Relaxed structures: P4/nmm SrTiN2(001) on Cmcm InVO4(011)

4 cells of SrTiN2(001) on 1 of InVO4(011), with [110] along [100]; the film is strained by +4.9% and −2.1% in the plane and −0.7% along its normal. The learned potential PET-MAD placed the film on the substrate, for up to three pairs of terminations. DFT then relaxed up to 6 Å on each side of the interface, with the rest of the substrate held and the rest of the film rigid, and the same atoms of each slab alone.

The interface (14 In, 48 N, 56 O, 24 Sr, 24 Ti and 14 V atoms), relaxed in r2SCAN+rVV10:
180
Lattice="5.7511 0 0 0 10.7321 0 0 0 56" pbc="T T F"
O 5.748 5.44 7.606
O 0.003 0.245 7.688
O 1.383 2.78 7.78
O 4.359 2.771 7.779
V 5.75 1.93 8.275
In 2.875 3.681 8.878
In 0.002 9.443 8.938
V 5.749 5.78 9.146
O 5.745 7.505 9.326
O 1.517 5.099 9.855
O 4.231 5.096 9.857
O 5.748 1.923 9.954
O 2.875 7.787 10.409
O 1.41 10.138 10.372
O 4.34 10.137 10.371
O 2.875 2.272 10.463
V 2.875 9.35 10.958
In 2.874 5.903 11.383
In 5.75 0.582 11.547
V 2.874 2.469 12.099
O 2.874 4.084 12.476
O 2.877 9.427 12.61
O 1.405 1.71 12.729
O 4.345 1.712 12.729
O 1.481 6.748 12.89
O 4.269 6.746 12.889
O 0.001 4.409 13.039
O 0.001 9.783 13.037
V 0 5.993 13.523
In 0 2.563 14.109
In 2.876 7.929 14.109
V 0 9.865 14.694
O 0 0.725 15.189
O 0 6.094 15.187
O 1.476 9.095 15.298
O 4.275 9.095 15.298
O 1.4 3.44 15.524
O 4.351 3.44 15.524
O 2.876 1.078 15.633
O 2.876 6.441 15.636
V 2.876 2.669 16.128
In 0 4.605 16.714
In 2.876 9.971 16.714
V 2.876 6.541 17.3
O 2.876 2.77 17.792
O 2.876 8.133 17.795
O 1.4 5.771 17.904
O 4.351 5.771 17.904
O 1.476 0.116 18.13
O 4.275 0.116 18.13
O 0 3.117 18.241
O 0 8.486 18.239
V 0 10.078 18.734
In 2.876 1.282 19.319
In 0 6.648 19.319
V 0 3.218 19.905
O 5.747 4.804 20.391
O 5.738 10.159 20.39
O 1.486 2.465 20.511
O 4.271 2.453 20.502
O 1.395 7.547 20.721
O 4.362 7.533 20.702
O 2.846 5.191 20.942
O 2.844 10.562 20.867
V 2.878 6.806 21.315
In 2.883 3.286 21.949
In 5.744 8.686 21.96
V 2.841 10.621 22.526
O 2.935 7.04 22.967
O 2.924 1.473 23.08
O 4.284 9.782 23.107
O 1.351 9.9 23.118
O 0.043 1.929 23.229
O 4.354 4.265 23.223
O 1.63 4.154 23.522
O 0.138 7.158 23.478
V 0.03 3.433 23.899
In 3.083 5.507 24.362
In 5.61 0.115 24.544
V 0.229 7.149 25.145
O 5.488 3.276 25.529
O 0.239 8.749 25.648
O 1.652 6.229 25.694
O 4.551 6.265 25.676
Sr 3.658 1.868 27.455
Sr 0.462 4.589 27.506
Sr 3.264 7.158 27.622
Sr 0.505 9.839 27.812
N 0.421 1.794 28.129
N 3.283 4.431 28.081
N 3.315 9.897 28.094
N 0.402 7.181 28.157
Ti 0.459 1.823 29.892
Ti 3.304 4.475 29.861
Ti 0.42 7.168 29.911
Ti 3.323 9.88 29.872
N 1.879 0.467 30.602
N 4.762 0.474 30.585
N 1.879 3.159 30.625
N 4.747 3.153 30.588
N 1.869 5.832 30.587
N 4.727 5.829 30.598
N 1.87 8.528 30.569
N 4.741 8.528 30.603
Ti 3.316 1.815 31.191
Ti 0.434 4.494 31.19
Ti 3.307 7.178 31.19
Ti 0.44 9.864 31.198
N 3.311 1.812 33.018
N 0.436 4.495 33.018
N 3.311 7.178 33.018
N 0.436 9.861 33.018
Sr 0.436 1.814 33.111
Sr 3.311 4.497 33.111
Sr 0.436 7.18 33.111
Sr 3.311 9.863 33.111
Sr 3.31 1.814 35.6
Sr 0.435 4.497 35.6
Sr 3.31 7.18 35.6
Sr 0.435 9.863 35.6
N 0.436 1.811 35.694
N 3.312 4.494 35.694
N 0.436 7.177 35.694
N 3.312 9.86 35.694
Ti 0.434 1.812 37.518
Ti 3.31 4.495 37.518
Ti 0.434 7.178 37.518
Ti 3.31 9.861 37.518
N 1.873 0.47 38.173
N 4.748 0.471 38.176
N 1.872 3.154 38.176
N 4.749 3.153 38.173
N 1.873 5.836 38.173
N 4.748 5.837 38.176
N 1.872 8.52 38.176
N 4.749 8.519 38.173
Ti 3.31 1.813 38.83
Ti 0.434 4.496 38.83
Ti 3.31 7.179 38.83
Ti 0.434 9.862 38.83
Sr 0.436 1.814 40.747
N 3.311 1.812 40.654
N 0.436 4.495 40.654
Sr 3.311 4.497 40.747
Sr 0.436 7.18 40.747
N 3.311 7.178 40.654
N 0.436 9.861 40.654
Sr 3.311 9.863 40.747
Sr 3.31 1.814 43.237
Sr 0.435 4.497 43.237
Sr 3.31 7.18 43.237
Sr 0.435 9.863 43.237
N 0.436 1.811 43.33
N 3.312 4.494 43.33
N 0.436 7.177 43.33
N 3.312 9.86 43.33
Ti 0.436 1.813 45.154
Ti 3.312 4.496 45.154
Ti 0.436 7.179 45.154
Ti 3.312 9.862 45.154
N 1.875 0.469 45.803
N 4.75 0.47 45.802
N 1.874 3.153 45.802
N 4.75 3.152 45.803
N 1.875 5.835 45.803
N 4.75 5.836 45.802
N 1.874 8.519 45.802
N 4.75 8.518 45.803
Ti 3.316 1.812 46.452
Ti 0.44 4.495 46.452
Ti 3.316 7.178 46.452
Ti 0.44 9.861 46.452
N 3.315 1.808 48.264
N 0.44 4.491 48.264
N 3.315 7.174 48.264
N 0.44 9.857 48.264
Sr 0.449 1.814 48.4
Sr 3.324 4.497 48.4
Sr 0.449 7.18 48.4
Sr 3.324 9.863 48.4

The strained slab of P4/nmm SrTiN2(001) alone (48 N, 24 Sr and 24 Ti atoms), relaxed in r2SCAN+rVV10:
96
Lattice="5.7511 0 0 0 10.7321 0 0 0 33.6" pbc="T T F"
Sr 3.364 1.812 6.602
Sr 0.494 4.496 6.602
Sr 3.368 7.178 6.603
Sr 0.491 9.862 6.603
N 0.446 1.817 6.713
N 3.321 4.499 6.713
N 0.447 7.183 6.713
N 3.321 9.865 6.713
Ti 0.452 1.816 8.518
Ti 3.329 4.498 8.518
Ti 0.453 7.181 8.518
Ti 3.328 9.864 8.518
N 1.884 0.473 9.172
N 4.76 0.475 9.174
N 1.885 3.159 9.173
N 4.761 3.156 9.177
N 1.887 5.839 9.174
N 4.762 5.841 9.172
N 1.886 8.524 9.175
N 4.762 8.522 9.173
Ti 3.321 1.816 9.831
Ti 0.445 4.498 9.831
Ti 3.32 7.181 9.831
Ti 0.445 9.865 9.831
N 3.317 1.815 11.646
N 0.442 4.498 11.646
N 3.317 7.181 11.646
N 0.442 9.864 11.646
Sr 0.442 1.816 11.739
Sr 3.318 4.499 11.739
Sr 0.442 7.182 11.739
Sr 3.318 9.865 11.739
Sr 3.316 1.816 14.229
Sr 0.441 4.499 14.229
Sr 3.316 7.182 14.229
Sr 0.441 9.865 14.229
N 0.443 1.814 14.322
N 3.318 4.497 14.322
N 0.443 7.18 14.322
N 3.318 9.863 14.322
Ti 0.441 1.814 16.146
Ti 3.316 4.497 16.146
Ti 0.441 7.18 16.146
Ti 3.316 9.863 16.146
N 1.879 0.472 16.802
N 4.754 0.473 16.804
N 1.878 3.156 16.804
N 4.755 3.155 16.802
N 1.879 5.838 16.802
N 4.754 5.839 16.804
N 1.878 8.522 16.804
N 4.755 8.521 16.802
Ti 3.316 1.816 17.459
Ti 0.441 4.498 17.459
Ti 3.316 7.181 17.459
Ti 0.441 9.865 17.459
N 3.317 1.815 19.282
N 0.442 4.498 19.282
N 3.317 7.181 19.282
N 0.442 9.864 19.282
Sr 0.442 1.816 19.375
Sr 3.318 4.499 19.375
Sr 0.442 7.182 19.375
Sr 3.318 9.865 19.375
Sr 3.316 1.816 21.865
Sr 0.441 4.499 21.865
Sr 3.316 7.182 21.865
Sr 0.441 9.865 21.865
N 0.443 1.814 21.958
N 3.318 4.497 21.958
N 0.443 7.18 21.958
N 3.318 9.863 21.958
Ti 0.443 1.815 23.782
Ti 3.318 4.498 23.782
Ti 0.443 7.181 23.782
Ti 3.318 9.864 23.782
N 1.881 0.472 24.431
N 4.756 0.472 24.43
N 1.88 3.155 24.43
N 4.756 3.155 24.431
N 1.881 5.838 24.431
N 4.756 5.838 24.43
N 1.88 8.521 24.43
N 4.756 8.521 24.431
Ti 3.322 1.815 25.08
Ti 0.446 4.498 25.08
Ti 3.322 7.181 25.08
Ti 0.446 9.864 25.08
N 3.321 1.81 26.892
N 0.446 4.493 26.892
N 3.321 7.176 26.892
N 0.446 9.859 26.892
Sr 0.455 1.817 27.028
Sr 3.33 4.5 27.028
Sr 0.455 7.183 27.028
Sr 3.33 9.866 27.028
